Relaxed structures from a DFT study of interstitial H near the interface of monoclinic HfO2(001) on amorphous SiO2

They can include metastable forms and reference structures, such as a clean host or a free molecule. Learned potentials proposed many of the starting structures, and made any amorphous part.

A periodic cell (HHf50O178Si39, charge +1), relaxed in r2SCAN:
268
Lattice="11.4649 0 0 0.1224 11.5557 0 0 0 26.6217" pbc="T T T"
O 10.497 1.84 0.111
O 0.524 4.082 0.061
O 2.899 8.642 0.103
O 7.952 8.835 0.105
O 3.454 11.326 0.083
O 1.185 6.733 0.228
O 6.181 4.16 0.298
O 2.797 2.302 0.511
O 9.655 5.321 0.519
O 0.607 9.318 0.522
O 7.469 0.266 0.617
Hf 5.699 11.411 0.661
O 5.478 7.014 0.768
Hf 3.566 6.786 0.97
Hf 10.014 9.025 0.975
Hf 0.794 2.245 1.216
Hf 7.783 4.506 1.238
Hf 9.141 0.793 1.398
Hf 4.746 3.197 1.364
Hf 2.427 10.111 1.545
Hf 0.144 5.589 1.581
Hf 6.845 8.003 1.671
O 1.205 0.323 1.773
O 8.335 2.704 1.817
O 3.636 4.902 1.759
O 5.877 9.745 1.889
O 10.654 7.368 2.013
O 5.497 1.466 2.357
O 10.154 10.705 2.411
O 0.937 3.788 2.544
O 7.773 6.184 2.465
O 3.315 8.374 2.578
O 10.838 1.764 2.747
O 8.636 8.688 2.731
O 6.323 4.044 2.822
O 1.703 6.289 2.82
O 3.878 10.987 2.776
O 3.574 2.871 3.232
O 10.339 5.127 3.233
O 8.158 0.572 3.282
O 1.271 9.754 3.279
O 5.917 7.605 3.501
Hf 0.243 0.021 3.65
Hf 7.174 2.316 3.674
Hf 2.654 4.635 3.686
Hf 9.522 6.989 3.711
Hf 4.867 9.373 3.737
Hf 4.005 1.074 4.014
Hf 10.89 3.371 4.148
Hf 1.799 7.949 4.121
Hf 8.706 10.325 4.092
Hf 6.35 5.712 4.161
O 1.966 0.822 4.4
O 8.886 3.042 4.526
O 4.351 5.428 4.469
O 6.691 10.049 4.465
O 11.255 7.57 4.579
O 5.896 1.341 5.033
O 1.337 3.659 5.097
O 8.249 5.953 5.118
O 10.582 10.572 5.055
O 3.677 8.273 5.16
O 11.18 1.493 5.349
O 4.406 10.748 5.346
O 6.634 3.814 5.383
O 2.091 6.105 5.414
O 8.984 8.416 5.393
O 3.63 2.064 5.909
O 1.398 8.989 5.926
O 8.318 11.35 5.925
O 10.53 4.428 5.954
O 5.991 6.632 6.055
Hf 1.628 1.767 6.272
Hf 8.517 4.089 6.337
Hf 10.89 8.651 6.344
Hf 6.322 10.992 6.278
Hf 3.961 6.401 6.358
Hf 9.943 0.442 6.71
Hf 5.355 2.783 6.694
Hf 3.14 9.682 6.728
Hf 0.805 5.099 6.767
Hf 7.73 7.384 6.783
O 2.145 11.46 7.015
O 4.393 4.566 7.11
O 6.775 9.176 7.126
O 9.054 2.288 7.179
O 11.365 6.901 7.269
O 10.919 10.309 7.648
O 6.268 1.086 7.656
O 1.68 3.395 7.698
O 8.612 5.699 7.764
O 4.041 7.996 7.77
O 4.825 10.557 7.926
O 0.137 1.319 7.972
O 7.065 3.662 7.985
O 2.476 5.964 8.032
O 9.388 8.226 8.081
O 8.85 0.102 8.537
O 4.342 2.482 8.535
O 2.039 9.335 8.516
O 11.173 4.745 8.623
O 6.705 7.09 8.685
Hf 7.965 1.913 8.907
Hf 3.376 4.263 8.939
Hf 5.703 8.856 8.948
Hf 1.129 11.139 8.862
Hf 10.284 6.563 9.086
Hf 4.793 0.634 9.235
Hf 0.194 2.939 9.348
Hf 7.162 5.257 9.395
Hf 2.541 7.584 9.442
Hf 9.399 9.863 9.377
O 2.768 0.338 9.585
O 5.151 4.971 9.813
O 7.412 9.57 9.798
O 9.691 2.361 9.984
O 0.56 7.147 9.998
O 11.256 10.242 10.209
O 6.653 0.881 10.261
O 2.058 3.244 10.261
O 9.02 5.419 10.373
O 4.454 7.802 10.389
O 7.391 3.361 10.52
O 5.136 10.288 10.538
O 0.549 1.091 10.58
O 2.883 5.651 10.606
O 9.761 7.997 10.834
O 4.397 1.661 11.022
O 2.129 8.865 11.105
O 11.28 3.911 11.24
O 8.996 10.978 11.203
Hf 2.463 1.299 11.409
O 6.784 6.208 11.511
Hf 9.239 3.722 11.591
Hf 4.78 5.983 11.58
Hf 10.591 0.216 11.721
Hf 7.053 10.518 11.651
Hf 6.183 2.27 11.785
Hf 0.204 8.298 11.766
Hf 3.836 9.53 11.926
Hf 1.572 4.644 11.972
O 2.845 11.176 12.29
O 5.066 3.951 12.399
Hf 8.427 7.111 12.456
O 7.542 8.854 12.487
O 1.526 6.849 12.554
O 11.355 10.159 12.693
O 2.566 2.938 12.797
O 7.23 0.741 12.889
O 9.659 1.746 12.875
O 4.025 7.717 12.985
O 7.644 3.163 13.051
O 9.437 5.057 13.069
O 5.359 10.644 13.092
O 3.357 5.342 13.228
O 10.567 7.201 13.292
O 0.515 0.704 13.399
O 4.854 1.784 13.536
Si 4.01 3.306 13.498
O 0.522 4.803 13.636
Si 2.781 6.829 13.587
Si 8.235 1.788 13.686
H 0.469 1.463 13.995
Si 10.67 5.656 13.97
O 1.589 9.39 14.128
Si 4.945 0.242 14.206
Si 0.544 10.731 14.239
O 8.016 6.869 14.387
O 3.667 11.529 14.904
O 3.887 3.584 15.042
O 10.55 10.458 14.956
O 2.41 7.161 15.121
O 8.118 1.729 15.3
O 6.023 0.288 15.393
O 10.508 5.419 15.563
Si 1.796 8.601 15.563
O 1.255 11.422 15.626
Si 8.114 7.322 15.924
O 9.132 8.573 16.055
Si 2.744 11.103 16.15
O 0.34 8.538 16.23
Si 10.445 9.457 16.224
Si 6.805 1.4 16.264
O 6.655 7.733 16.441
O 2.832 9.495 16.418
O 5.904 2.739 16.504
Si 4.506 3.581 16.526
O 4.668 5.141 16.881
O 8.634 6.22 17.021
Si 10.115 5.589 17.136
O 3.103 0.305 17.471
O 3.369 2.931 17.462
O 10.37 10.303 17.576
O 7.157 0.74 17.689
O 4.435 7.705 17.657
O 11.241 6.553 17.796
Si 5.956 8.282 17.777
O 6.251 9.866 17.805
O 2.406 6.037 18.005
Si 4.012 6.165 17.961
O 10.09 4.315 18.173
Si 2.917 1.657 18.338
Si 6.987 11.018 18.679
O 1.369 1.742 18.765
Si 1.027 6.33 18.803
Si 10.042 10.537 19.13
O 6.509 7.69 19.193
O 8.426 10.6 19.308
O 4.712 5.739 19.357
O 10.664 0.339 19.569
O 3.91 1.613 19.591
Si 10.685 4.252 19.719
O 0.624 5.069 19.732
O 1.249 7.657 19.673
O 5.926 11.324 19.853
Si 0.323 1.419 19.969
O 10.685 9.337 20.011
Si 5.985 6.439 20.073
O 10.963 2.765 20.245
O 7.217 5.425 20.274
Si 0.677 8.867 20.549
O 1.781 10.066 20.479
Si 4.778 0.74 20.63
O 9.68 4.9 20.807
O 1.185 0.936 21.268
O 5.758 1.738 21.423
Si 8.226 5.011 21.472
O 5.424 6.85 21.543
O 3.799 11.493 21.539
Si 2.202 11.169 21.609
O 5.168 4.206 22.002
O 7.694 3.578 22.075
O 0.534 8.422 22.101
Si 6.194 2.991 22.319
Si 5.004 5.706 22.606
O 8.229 6.178 22.626
O 1.754 10.541 23.056
O 3.516 5.839 23.154
Si 0.761 9.288 23.443
O 6.041 2.432 23.845
O 5.988 5.817 23.888
Si 7.385 6.592 23.964
O 10.803 9.796 23.995
O 7.117 8.158 24.242
O 10.134 0.69 24.332
O 11.197 2.993 24.422
O 1.73 4.606 24.389
O 8.295 10.4 24.5
O 3.527 1.427 24.579
Si 3.221 5.149 24.594
O 1.352 8.353 24.616
O 10.752 5.53 24.755
Si 9.819 10.757 24.813
Si 4.818 2.412 24.878
O 4.174 3.881 24.956
Si 0.33 4.351 25.068
Si 11.085 1.614 25.205
O 8.177 6.024 25.266
Si 7.283 9.399 25.283
O 1.128 1.089 25.673
O 3.445 6.193 25.75
O 5.955 10.191 25.714
Si 9.705 6.23 25.761
Si 2.763 1.098 25.971
O 10.157 7.738 26.01
Si 1.397 8.21 26.212
O 5.238 1.82 26.352
O 9.981 10.773 26.436

A periodic cell (HHf50O178Si39, charge +1), relaxed in r2SCAN:
268
Lattice="11.4649 0 0 0.1224 11.5557 0 0 0 26.6217" pbc="T T T"
O 0.528 4.081 0.04
O 10.484 1.839 0.092
O 2.88 8.644 0.083
O 7.936 8.848 0.106
O 3.442 11.32 0.082
O 1.175 6.731 0.202
O 6.138 4.161 0.29
O 2.775 2.295 0.506
O 9.648 5.296 0.531
O 0.587 9.312 0.505
O 7.446 0.26 0.612
O 5.465 7.013 0.743
Hf 5.674 11.407 0.67
Hf 3.554 6.783 0.932
Hf 9.995 9.02 0.964
Hf 0.775 2.237 1.206
Hf 7.75 4.498 1.22
Hf 9.12 0.791 1.387
Hf 4.717 3.194 1.371
Hf 2.405 10.101 1.537
Hf 0.133 5.584 1.57
O 3.606 4.904 1.746
Hf 6.826 7.995 1.664
O 1.186 0.315 1.767
O 8.303 2.696 1.8
O 5.854 9.733 1.884
O 10.634 7.358 1.996
O 5.472 1.455 2.36
O 10.13 10.697 2.396
O 0.914 3.776 2.534
O 7.749 6.17 2.451
O 3.291 8.359 2.561
O 10.812 1.753 2.732
O 8.616 8.676 2.716
O 6.295 4.032 2.812
O 1.671 6.278 2.821
O 3.856 10.973 2.77
O 3.544 2.859 3.227
O 10.328 5.12 3.228
O 8.138 0.563 3.275
O 1.249 9.741 3.269
O 5.891 7.586 3.488
Hf 0.215 0.007 3.639
Hf 7.143 2.301 3.668
Hf 2.622 4.625 3.683
Hf 9.498 6.975 3.694
Hf 4.839 9.355 3.733
Hf 3.977 1.06 4.014
Hf 10.861 3.359 4.138
Hf 1.776 7.937 4.114
Hf 8.673 10.31 4.081
Hf 6.321 5.694 4.153
O 1.939 0.798 4.4
O 8.858 3.036 4.505
O 4.323 5.399 4.47
O 6.66 10.035 4.453
O 11.23 7.566 4.558
O 5.869 1.32 5.032
O 10.553 10.552 5.044
O 1.311 3.638 5.096
O 8.222 5.933 5.104
O 3.652 8.25 5.154
O 11.151 1.472 5.335
O 4.376 10.728 5.342
O 6.602 3.788 5.377
O 2.064 6.081 5.414
O 8.951 8.394 5.366
O 3.599 2.049 5.905
O 1.371 8.975 5.92
O 8.287 11.319 5.92
O 10.502 4.394 5.95
O 5.961 6.601 6.047
Hf 1.597 1.745 6.268
Hf 8.486 4.065 6.327
Hf 10.858 8.632 6.322
Hf 6.288 10.972 6.278
Hf 3.932 6.363 6.361
Hf 9.912 0.423 6.698
Hf 5.323 2.757 6.7
Hf 3.117 9.654 6.727
Hf 0.778 5.061 6.769
Hf 7.702 7.358 6.763
O 2.136 11.446 7.028
O 4.37 4.538 7.133
O 6.731 9.142 7.104
O 8.996 2.254 7.151
O 11.322 6.861 7.226
O 10.889 10.287 7.643
O 6.228 1.059 7.661
O 1.657 3.36 7.71
O 8.576 5.671 7.753
O 4.017 7.962 7.765
O 4.791 10.532 7.926
O 0.106 1.298 7.954
O 7.024 3.638 7.979
O 2.451 5.924 8.038
O 9.358 8.208 8.024
O 8.828 0.083 8.523
O 4.298 2.443 8.545
O 2.026 9.306 8.513
O 11.136 4.695 8.616
O 6.669 7.054 8.675
Hf 7.922 1.881 8.893
Hf 5.674 8.823 8.933
Hf 1.111 11.12 8.852
Hf 3.324 4.215 8.961
Hf 10.245 6.528 9.032
Hf 4.733 0.603 9.266
Hf 9.382 9.832 9.335
Hf 0.161 2.891 9.366
Hf 7.081 5.222 9.389
Hf 2.517 7.553 9.437
O 2.733 0.275 9.638
O 7.407 9.543 9.746
O 5.097 4.919 9.847
O 9.634 2.409 9.932
O 0.546 7.079 9.907
O 11.278 10.104 10.189
O 6.62 0.836 10.268
O 2.016 3.18 10.297
O 8.955 5.401 10.367
O 4.442 7.745 10.394
O 7.308 3.322 10.512
O 5.142 10.24 10.517
O 0.488 0.972 10.553
O 2.843 5.598 10.641
O 9.702 7.902 10.729
O 4.346 1.619 11.066
O 2.115 8.809 11.118
O 8.998 10.976 11.158
O 11.247 3.88 11.259
Hf 2.354 1.225 11.488
Hf 9.197 3.751 11.507
O 6.733 6.132 11.531
Hf 4.726 5.932 11.627
Hf 7.069 10.47 11.608
Hf 0.138 8.169 11.701
Hf 6.154 2.198 11.786
Hf 10.819 11.395 11.786
Hf 3.848 9.47 11.898
Hf 1.568 4.586 12.033
O 2.962 11.137 12.335
Hf 8.412 7.053 12.406
O 7.549 8.79 12.406
O 5.045 3.858 12.494
O 1.48 6.825 12.584
O 11.063 9.757 12.72
O 2.565 2.885 12.828
O 7.278 0.67 12.906
O 7.7 3.05 13.001
O 4.008 7.718 13.006
O 9.739 1.576 13.095
O 9.367 4.925 13.103
O 5.455 10.547 13.075
O 0.616 0.682 13.214
O 10.502 7.046 13.185
O 3.319 5.379 13.285
Si 4.014 3.116 13.545
O 4.822 1.614 13.604
H 10.562 1.682 13.618
Si 2.736 6.869 13.608
O 0.48 4.732 13.666
Si 8.199 1.717 13.756
Si 10.605 5.561 13.958
Si 5.033 0.065 14.253
O 1.609 9.821 14.289
O 8.074 6.918 14.37
Si 0.827 11.267 14.508
O 3.847 3.483 15.065
O 2.3 7.394 15.077
O 10.773 11.01 15.07
O 3.906 11.072 15.069
O 6.142 0.247 15.404
O 8.145 1.748 15.361
O 8.96 9.101 15.55
O 10.416 5.368 15.555
Si 1.619 8.791 15.561
O 1.504 0.401 15.754
Si 8.222 7.657 15.783
O 11.535 8.65 15.981
Si 10.34 9.763 16.034
Si 6.825 1.391 16.311
Si 2.91 11.127 16.329
O 6.759 7.852 16.414
O 5.921 2.729 16.483
Si 4.534 3.587 16.512
O 2.473 9.594 16.695
O 4.731 5.166 16.756
O 9.032 6.892 16.987
Si 10.26 5.848 17.095
O 3.453 2.993 17.541
O 10.201 10.331 17.52
O 3.444 0.34 17.571
O 0.159 6.569 17.579
O 4.564 7.714 17.658
O 7.159 0.784 17.759
Si 6.076 8.316 17.788
Si 4.196 6.154 17.933
O 6.304 9.905 17.865
O 2.621 5.992 18.137
O 10.015 4.687 18.238
Si 3.06 1.691 18.4
O 1.486 1.649 18.719
Si 1.206 6.376 18.79
Si 7 11.063 18.756
Si 10.039 10.577 19.098
O 5.001 5.652 19.24
O 6.66 7.698 19.182
O 8.44 10.669 19.4
O 10.705 0.371 19.483
O 1.348 7.736 19.629
O 3.979 1.739 19.709
Si 10.715 4.387 19.707
O 0.658 5.19 19.739
Si 0.363 1.457 19.878
O 10.739 9.368 19.921
O 5.905 11.345 19.904
O 11.018 2.837 19.993
Si 6.155 6.431 20.054
O 7.401 5.46 20.329
Si 0.727 8.926 20.501
O 1.8 10.152 20.467
Si 4.806 0.786 20.713
O 9.808 4.87 20.958
O 1.155 1.015 21.242
O 5.849 1.707 21.517
O 5.469 6.822 21.479
O 3.656 0.014 21.589
Si 8.335 5.015 21.572
Si 2.176 11.252 21.614
O 5.227 4.191 21.974
O 0.55 8.475 22.051
O 7.756 3.592 22.154
Si 6.253 3.001 22.373
Si 5.031 5.695 22.557
O 8.294 6.185 22.718
O 1.698 10.609 23.046
O 3.536 5.822 23.09
Si 0.736 9.322 23.414
O 6.06 2.482 23.905
O 5.988 5.819 23.859
Si 7.378 6.593 24.009
O 10.761 9.789 23.96
O 10.125 0.69 24.317
O 1.694 4.689 24.349
O 7.101 8.158 24.263
O 11.231 2.979 24.401
Si 3.208 5.174 24.547
O 8.266 10.412 24.494
O 3.526 1.425 24.578
O 1.331 8.387 24.59
O 10.689 5.493 24.75
Si 9.797 10.759 24.796
Si 4.801 2.43 24.894
O 4.122 3.885 24.932
Si 0.32 4.356 25.05
Si 11.084 1.607 25.191
O 8.122 6.018 25.34
Si 7.263 9.412 25.29
O 1.119 1.068 25.665
O 3.448 6.224 25.696
O 5.929 10.195 25.715
Si 9.675 6.209 25.778
Si 2.754 1.09 25.966
O 10.132 7.719 26.003
Si 1.38 8.213 26.187
O 5.208 1.826 26.366
O 9.966 10.768 26.417

A periodic cell (HHf50O178Si39, net moment 1 μB), relaxed in r2SCAN:
268
Lattice="11.4649 0 0 0.1224 11.5557 0 0 0 26.6217" pbc="T T T"
O 0.516 4.09 0.036
O 10.463 1.849 0.087
O 2.858 8.651 0.071
O 7.913 8.859 0.109
O 3.422 11.323 0.081
O 1.163 6.729 0.197
O 6.097 4.17 0.284
O 2.742 2.3 0.49
O 9.626 5.29 0.544
O 0.561 9.309 0.499
O 7.427 0.27 0.602
O 5.445 7.024 0.727
Hf 5.653 11.421 0.672
Hf 3.534 6.788 0.911
Hf 9.965 9.03 0.967
Hf 0.747 2.245 1.212
Hf 7.708 4.51 1.221
Hf 9.091 0.809 1.393
Hf 4.681 3.2 1.372
Hf 2.377 10.105 1.54
Hf 0.105 5.591 1.579
O 3.57 4.916 1.729
Hf 6.792 8.007 1.674
O 1.158 0.325 1.761
O 8.271 2.71 1.791
O 5.817 9.745 1.873
O 10.598 7.365 1.986
O 5.436 1.458 2.347
O 10.094 10.707 2.382
O 0.877 3.782 2.533
O 7.715 6.179 2.45
O 3.257 8.361 2.547
O 10.777 1.761 2.729
O 8.582 8.687 2.71
O 6.257 4.038 2.809
O 1.634 6.284 2.82
O 3.817 10.979 2.774
O 3.506 2.869 3.214
O 10.304 5.137 3.238
O 8.105 0.58 3.271
O 1.213 9.753 3.258
O 5.853 7.597 3.482
Hf 0.18 0.019 3.644
Hf 7.106 2.315 3.679
Hf 2.584 4.638 3.688
Hf 9.46 6.988 3.702
Hf 4.8 9.368 3.74
Hf 3.936 1.072 4.022
Hf 1.739 7.949 4.115
Hf 8.629 10.321 4.087
Hf 10.818 3.37 4.151
Hf 6.284 5.704 4.165
O 1.898 0.81 4.397
O 6.616 10.052 4.446
O 8.814 3.058 4.498
O 4.286 5.407 4.461
O 11.19 7.591 4.543
O 5.829 1.338 5.026
O 10.511 10.572 5.032
O 1.273 3.659 5.092
O 8.187 5.948 5.109
O 3.611 8.271 5.143
O 11.112 1.489 5.332
O 4.338 10.748 5.342
O 6.561 3.804 5.383
O 2.026 6.097 5.399
O 8.907 8.409 5.353
O 3.556 2.069 5.893
O 1.326 8.994 5.907
O 8.243 11.322 5.919
O 10.459 4.388 5.963
O 5.917 6.613 6.039
Hf 1.552 1.764 6.282
Hf 10.809 8.651 6.321
Hf 6.242 10.983 6.294
Hf 8.437 4.078 6.351
Hf 3.887 6.372 6.366
Hf 9.863 0.449 6.705
Hf 5.275 2.772 6.718
Hf 3.066 9.68 6.732
Hf 0.743 5.079 6.773
Hf 7.657 7.368 6.78
O 2.099 11.477 7.028
O 8.923 2.26 7.131
O 4.324 4.551 7.132
O 6.682 9.15 7.095
O 11.267 6.869 7.193
O 10.84 10.308 7.63
O 6.172 1.069 7.659
O 1.612 3.371 7.711
O 3.963 7.979 7.745
O 8.535 5.673 7.768
O 4.742 10.543 7.934
O 0.057 1.322 7.952
O 6.968 3.646 8.005
O 2.403 5.939 8.011
O 9.315 8.227 7.996
O 8.78 0.111 8.522
O 4.23 2.448 8.539
O 1.969 9.345 8.49
O 11.121 4.735 8.626
O 6.618 7.052 8.67
Hf 7.862 1.904 8.912
Hf 5.619 8.829 8.944
Hf 1.057 11.146 8.867
Hf 3.27 4.228 8.981
Hf 10.195 6.539 9.017
Hf 4.675 0.62 9.296
Hf 9.343 9.86 9.33
Hf 0.12 2.922 9.388
Hf 2.471 7.583 9.422
Hf 7.026 5.233 9.461
O 2.675 0.28 9.665
O 7.366 9.514 9.745
O 5.023 4.902 9.846
O 9.593 2.478 9.871
O 0.462 7.181 9.867
O 11.22 10.146 10.187
O 6.566 0.856 10.262
O 1.979 3.211 10.317
O 8.933 5.443 10.426
O 4.379 7.799 10.368
O 0.428 1.011 10.547
O 5.129 10.26 10.522
O 7.296 3.315 10.561
O 2.69 5.753 10.584
O 9.609 7.958 10.657
O 4.285 1.656 11.082
O 2.074 8.852 11.1
O 8.941 10.94 11.147
O 11.219 3.874 11.31
Hf 2.284 1.215 11.539
O 6.665 6.087 11.481
Hf 9.191 3.634 11.613
Hf 7.048 10.407 11.624
Hf 4.582 5.829 11.656
Hf 0.104 8.274 11.669
Hf 6.105 2.194 11.821
Hf 10.732 11.534 11.824
Hf 3.834 9.439 11.881
Hf 1.58 4.665 11.991
Hf 8.438 6.998 12.13
O 3.017 11.136 12.337
O 7.524 8.691 12.431
O 5.007 3.818 12.628
O 1.403 6.914 12.616
O 11.008 9.847 12.709
O 9.629 1.642 12.803
O 7.186 0.633 12.885
O 2.471 2.87 12.887
O 10.439 7.079 12.992
O 3.957 7.7 13.017
O 0.691 0.663 13.138
O 7.601 3.037 13.071
O 9.177 5.007 13.078
O 5.45 10.44 13.094
O 3.16 5.389 13.355
O 4.73 1.518 13.623
Si 8.235 1.662 13.648
Si 3.939 3.019 13.578
Si 2.66 6.913 13.629
O 0.228 4.921 13.756
Si 10.166 5.823 14.103
Si 5.141 11.533 14.245
O 1.585 9.818 14.295
H 0.444 4.416 14.547
Si 0.851 11.301 14.456
O 8.696 6.822 14.584
O 3.764 3.383 15.107
O 2.265 7.412 15.125
O 3.935 10.934 15.101
O 10.807 11.07 15.058
O 8.197 1.627 15.274
O 6.134 0.183 15.388
Si 1.584 8.81 15.581
O 1.563 0.435 15.693
O 10.391 5.292 15.688
O 8.962 9.219 15.734
Si 8.473 7.676 15.941
O 11.495 8.669 16.003
Si 10.391 9.877 16.077
Si 6.878 1.333 16.224
Si 2.912 11.116 16.318
O 5.97 2.681 16.4
O 6.939 7.693 16.424
Si 4.577 3.524 16.483
O 4.766 5.114 16.682
O 2.404 9.617 16.738
Si 10.391 5.838 17.218
O 9.285 7.02 17.202
O 10.386 10.514 17.544
O 3.462 0.329 17.557
O 3.56 2.978 17.606
O 0.384 6.448 17.567
O 4.703 7.647 17.623
O 7.21 0.751 17.695
Si 6.216 8.241 17.763
O 6.447 9.83 17.816
Si 4.34 6.084 17.91
O 2.796 5.944 18.291
Si 3.124 1.663 18.421
O 10.12 4.729 18.401
Si 7.086 11.034 18.697
O 1.55 1.653 18.761
Si 1.357 6.364 18.851
O 5.239 5.544 19.139
Si 10.138 10.646 19.123
O 6.774 7.666 19.189
O 8.529 10.686 19.367
O 10.767 0.424 19.63
O 1.442 7.777 19.606
O 4.038 1.669 19.734
O 5.983 11.297 19.85
Si 10.836 4.426 19.858
O 0.761 5.259 19.872
O 10.83 9.399 19.896
Si 0.472 1.481 19.966
Si 6.283 6.378 20.037
O 11.172 2.881 20.122
O 7.543 5.452 20.38
Si 0.809 8.953 20.489
O 1.889 10.173 20.48
Si 4.91 0.728 20.706
O 9.916 4.861 21.117
O 1.306 1.029 21.3
O 5.49 6.75 21.414
O 5.967 1.664 21.487
O 3.907 11.512 21.62
Si 8.414 5.007 21.665
Si 2.293 11.239 21.65
O 5.258 4.139 21.94
O 0.602 8.493 22.033
O 7.795 3.589 22.221
Si 6.293 2.965 22.373
Si 5.045 5.645 22.514
O 8.326 6.191 22.788
O 3.546 5.786 23.04
O 1.784 10.584 23.065
Si 0.769 9.329 23.409
O 5.987 5.79 23.824
O 6.031 2.446 23.892
O 10.796 9.833 23.924
Si 7.355 6.586 24.044
O 10.09 0.706 24.313
O 1.665 4.736 24.333
O 7.053 8.146 24.285
O 11.239 2.98 24.396
Si 3.195 5.182 24.516
O 8.277 10.372 24.466
O 3.494 1.418 24.57
O 1.311 8.37 24.587
O 10.643 5.478 24.755
Si 9.797 10.758 24.78
Si 4.769 2.422 24.881
O 4.094 3.879 24.889
Si 0.304 4.366 25.05
Si 11.065 1.61 25.189
Si 7.248 9.417 25.292
O 8.077 6.011 25.387
O 1.092 1.046 25.651
O 3.45 6.235 25.659
O 5.924 10.223 25.696
Si 9.646 6.204 25.795
Si 2.723 1.086 25.963
O 10.1 7.718 25.994
Si 1.357 8.213 26.188
O 5.177 1.835 26.356
O 9.956 10.765 26.398
